Relaxed surfaces of Si24V24SbAs22Te (Cm)

Miller indices refer to the conventional cell with roughly a = 9.6 Å, b = 9.6 Å, c = 22.4 Å, beta = 90.0°. A slab's termination, or an adsorbate's site, needn't be the most stable one. Unless it was free, the lattice is the bulk crystal's, which may come from another functional.

A (001) slab (22 As, 1 Sb, 24 Si, 1 Te and 24 V atoms), relaxed in r2SCAN with the first 40 atoms held:
72
Lattice="6.8074 0 0 0.0018 6.8074 0 0 0 35.2377" pbc="T T F"
V 1.697 1.697 12.078
V 5.103 1.697 12.068
V 1.698 5.102 12.068
V 5.103 5.102 12.054
As 3.402 3.401 13.05
As 6.804 6.802 13.049
As 6.803 3.402 13.051
As 3.403 6.802 13.051
As 1.694 1.694 14.756
As 5.098 1.694 14.754
As 1.695 5.097 14.754
As 5.099 5.097 14.751
V 3.397 3.396 15.733
V 6.8 3.397 15.733
V 3.398 6.799 15.733
V 6.801 6.799 15.733
Si 3.397 1.694 17.614
Si 6.8 1.694 17.614
Si 1.695 3.396 17.614
Si 5.099 3.396 17.613
Si 3.398 5.098 17.613
Si 6.801 5.098 17.613
Si 1.696 6.8 17.614
Si 5.099 6.8 17.613
V 1.694 1.694 19.494
V 5.098 1.694 19.494
V 1.695 5.098 19.494
V 5.099 5.098 19.494
As 3.397 3.396 20.473
As 6.801 3.396 20.474
As 3.398 6.8 20.474
As 6.802 6.8 20.476
As 1.69 1.69 22.176
As 5.095 1.69 22.176
As 1.691 5.095 22.176
As 5.096 5.095 22.177
V 3.393 3.392 23.152
V 6.798 3.392 23.158
V 3.394 6.797 23.158
V 6.799 6.797 23.169
Sb 5.102 5.101 6.969
As 1.698 1.698 7.339
As 5.102 1.697 7.413
As 1.699 5.101 7.413
V 0.028 0.028 8.328
V 3.367 0.028 8.329
V 0.029 3.367 8.329
V 3.368 3.367 8.329
Si 3.4 1.697 10.199
Si 6.804 1.697 10.198
Si 1.698 3.399 10.199
Si 5.102 3.4 10.167
Si 3.401 5.102 10.167
Si 6.804 5.101 10.166
Si 1.699 6.804 10.198
Si 5.103 6.803 10.166
Si 3.393 1.69 25.029
Si 1.691 3.393 25.029
Si 5.096 3.393 25.029
Si 3.394 5.095 25.029
Si 6.798 5.093 25.05
Si 5.094 6.796 25.05
Si 6.797 1.693 25.051
Si 1.694 6.796 25.051
V 1.72 1.719 26.901
V 5.066 1.718 26.9
V 1.72 5.065 26.9
V 5.068 5.066 26.9
As 6.797 3.391 27.842
As 3.393 6.796 27.842
As 3.393 3.392 27.866
Te 6.797 6.795 28.263

A (001) slab (22 As, 1 Sb, 24 Si, 1 Te and 24 V atoms), relaxed in RPBE with the first 40 atoms held:
72
Lattice="6.8818 0 0 0.0017 6.8818 0 0 0 35.5052" pbc="T T F"
Sb 5.158 5.157 5.706
As 1.717 1.717 6.072
As 5.158 1.717 6.177
As 1.718 5.157 6.177
V 0.029 0.029 7.098
V 3.403 0.029 7.098
V 0.03 3.403 7.098
V 3.404 3.403 7.098
Si 3.436 1.716 8.988
Si 6.879 1.716 8.987
Si 1.717 3.436 8.988
Si 5.158 3.437 8.954
Si 3.439 5.157 8.954
Si 6.879 5.157 8.954
Si 1.718 6.879 8.987
Si 5.159 6.877 8.954
V 1.715 1.715 10.889
V 5.159 1.715 10.878
V 1.717 5.159 10.878
V 5.159 5.158 10.863
As 3.439 3.438 11.88
As 6.877 3.438 11.881
As 3.44 6.877 11.881
As 6.878 6.877 11.88
As 1.714 1.714 13.597
As 5.155 1.714 13.595
As 1.715 5.155 13.595
As 5.156 5.155 13.592
V 3.436 3.435 14.594
V 6.876 3.435 14.594
V 3.437 6.875 14.594
V 6.876 6.875 14.594
Si 3.435 1.714 16.496
Si 6.876 1.714 16.496
Si 1.715 3.435 16.496
Si 5.156 3.435 16.496
Si 3.436 5.155 16.496
Si 6.877 5.155 16.496
Si 1.715 6.875 16.496
Si 5.157 6.875 16.496
V 1.714 1.714 18.398
V 5.155 1.714 18.398
V 1.715 5.154 18.398
V 5.156 5.155 18.398
As 3.435 3.434 19.404
As 6.876 3.434 19.404
As 3.436 6.875 19.404
As 6.877 6.875 19.402
As 1.712 1.712 21.121
As 5.155 1.711 21.122
As 1.712 5.155 21.122
As 5.156 5.155 21.122
V 3.434 3.433 22.111
V 6.875 3.433 22.122
V 3.435 6.874 22.122
V 6.876 6.874 22.124
Si 3.433 1.713 24.013
Si 6.874 1.714 24.036
Si 1.714 3.433 24.013
Si 5.154 3.433 24.014
Si 3.434 5.153 24.014
Si 6.875 5.152 24.036
Si 1.716 6.874 24.036
Si 5.153 6.874 24.036
V 1.743 1.742 25.903
V 5.123 1.742 25.903
V 1.744 5.123 25.903
V 5.124 5.123 25.903
As 3.434 3.433 26.911
As 6.875 3.433 26.857
As 3.434 6.874 26.857
Te 6.875 6.874 27.29

A (001) slab with H added as an adsorbate (22 As, 1 H, 1 Sb, 24 Si, 1 Te and 24 V atoms), relaxed in RPBE with the first 40 atoms held:
73
Lattice="6.8818 0 0 0.0017 6.8818 0 0 0 35.5052" pbc="T T F"
Sb 5.158 5.157 5.706
As 1.717 1.717 6.072
As 5.158 1.717 6.177
As 1.718 5.157 6.177
V 0.029 0.029 7.098
V 3.403 0.029 7.098
V 0.03 3.403 7.098
V 3.404 3.403 7.098
Si 3.436 1.716 8.988
Si 6.879 1.716 8.987
Si 1.717 3.436 8.988
Si 5.158 3.437 8.954
Si 3.439 5.157 8.954
Si 6.879 5.157 8.954
Si 1.718 6.879 8.987
Si 5.159 6.877 8.954
V 1.715 1.715 10.889
V 5.159 1.715 10.878
V 1.717 5.159 10.878
V 5.159 5.158 10.863
As 3.439 3.438 11.88
As 6.877 3.438 11.881
As 3.44 6.877 11.881
As 6.878 6.877 11.88
As 1.714 1.714 13.597
As 5.155 1.714 13.595
As 1.715 5.155 13.595
As 5.156 5.155 13.592
V 3.436 3.435 14.594
V 6.876 3.435 14.594
V 3.437 6.875 14.594
V 6.876 6.875 14.594
Si 3.435 1.714 16.496
Si 6.876 1.714 16.496
Si 1.715 3.435 16.496
Si 5.156 3.435 16.496
Si 3.436 5.155 16.496
Si 6.877 5.155 16.496
Si 1.715 6.875 16.496
Si 5.157 6.875 16.496
V 1.714 1.714 18.398
V 5.154 1.712 18.398
V 1.714 5.153 18.398
V 5.156 5.155 18.398
As 3.436 3.433 19.406
As 6.874 3.432 19.407
As 3.434 6.873 19.405
As 6.877 6.874 19.407
As 1.712 1.71 21.117
As 5.154 1.708 21.117
As 1.712 5.151 21.117
As 5.156 5.153 21.117
V 3.434 3.431 22.109
V 6.873 3.43 22.113
V 3.433 6.87 22.121
V 6.876 6.871 22.124
Si 3.432 1.71 24.011
Si 6.873 1.708 24.035
Si 1.715 3.43 24.011
Si 5.151 3.43 24.012
Si 3.433 5.148 24.012
Si 6.874 5.151 24.036
Si 1.715 6.87 24.041
Si 5.153 6.87 24.039
V 1.758 1.731 25.906
V 5.106 1.729 25.906
V 1.759 5.128 25.906
V 5.107 5.129 25.906
As 6.872 3.431 26.885
As 3.433 6.87 26.9
As 3.433 3.43 26.957
Te 6.874 6.87 27.334
H 6.87 3.433 28.421

A (001) slab with OH added as an adsorbate (22 As, 1 H, 1 O, 1 Sb, 24 Si, 1 Te and 24 V atoms), relaxed in RPBE with the first 40 atoms held:
74
Lattice="6.8818 0 0 0.0017 6.8818 0 0 0 35.5052" pbc="T T F"
Sb 5.158 5.157 5.706
As 1.717 1.717 6.072
As 5.158 1.717 6.177
As 1.718 5.157 6.177
V 0.029 0.029 7.098
V 3.403 0.029 7.098
V 0.03 3.403 7.098
V 3.404 3.403 7.098
Si 3.436 1.716 8.988
Si 6.879 1.716 8.987
Si 1.717 3.436 8.988
Si 5.158 3.437 8.954
Si 3.439 5.157 8.954
Si 6.879 5.157 8.954
Si 1.718 6.879 8.987
Si 5.159 6.877 8.954
V 1.715 1.715 10.889
V 5.159 1.715 10.878
V 1.717 5.159 10.878
V 5.159 5.158 10.863
As 3.439 3.438 11.88
As 6.877 3.438 11.881
As 3.44 6.877 11.881
As 6.878 6.877 11.88
As 1.714 1.714 13.597
As 5.155 1.714 13.595
As 1.715 5.155 13.595
As 5.156 5.155 13.592
V 3.436 3.435 14.594
V 6.876 3.435 14.594
V 3.437 6.875 14.594
V 6.876 6.875 14.594
Si 3.435 1.714 16.496
Si 6.876 1.714 16.496
Si 1.715 3.435 16.496
Si 5.156 3.435 16.496
Si 3.436 5.155 16.496
Si 6.877 5.155 16.496
Si 1.715 6.875 16.496
Si 5.157 6.875 16.496
V 1.715 1.714 18.397
V 5.155 1.714 18.397
V 1.715 5.155 18.397
V 5.156 5.155 18.397
As 3.435 3.435 19.405
As 6.876 3.434 19.405
As 3.436 6.875 19.404
As 6.877 6.875 19.405
As 1.712 1.712 21.117
As 5.156 1.712 21.116
As 1.713 5.156 21.117
As 5.157 5.156 21.116
V 3.435 3.434 22.107
V 6.875 3.434 22.113
V 3.436 6.875 22.122
V 6.875 6.875 22.125
Si 3.434 1.716 24.007
Si 6.875 1.715 24.035
Si 1.716 3.434 24.01
Si 5.153 3.434 24.01
Si 3.435 5.153 24.007
Si 6.876 5.153 24.034
Si 1.715 6.875 24.038
Si 5.155 6.875 24.04
V 1.763 1.734 25.901
V 5.105 1.736 25.905
V 1.764 5.135 25.901
V 5.106 5.132 25.905
As 6.878 3.434 26.834
As 3.435 6.875 26.905
As 3.431 3.434 26.964
Te 6.875 6.875 27.332
O 6.807 3.437 28.688
H 0.843 3.428 29.019
